Relaxed crystal structures

CaThMn4Ge4 (Cmmm), relaxed in r2SCAN:
{"group": "Cmmm", "cell": {"a": 11.064, "b": 5.848, "c": 5.848}, "sites": [["Th", "2a", 0, 0, 0], ["Ca", "2c", 0.5, 0, 0.5], ["Mn", "8m", 0.25, 0.25, 0.2488], ["Ge", "4g", 0.3814, 0, 0], ["Ge", "4h", 0.1189, 0, 0.5]]}
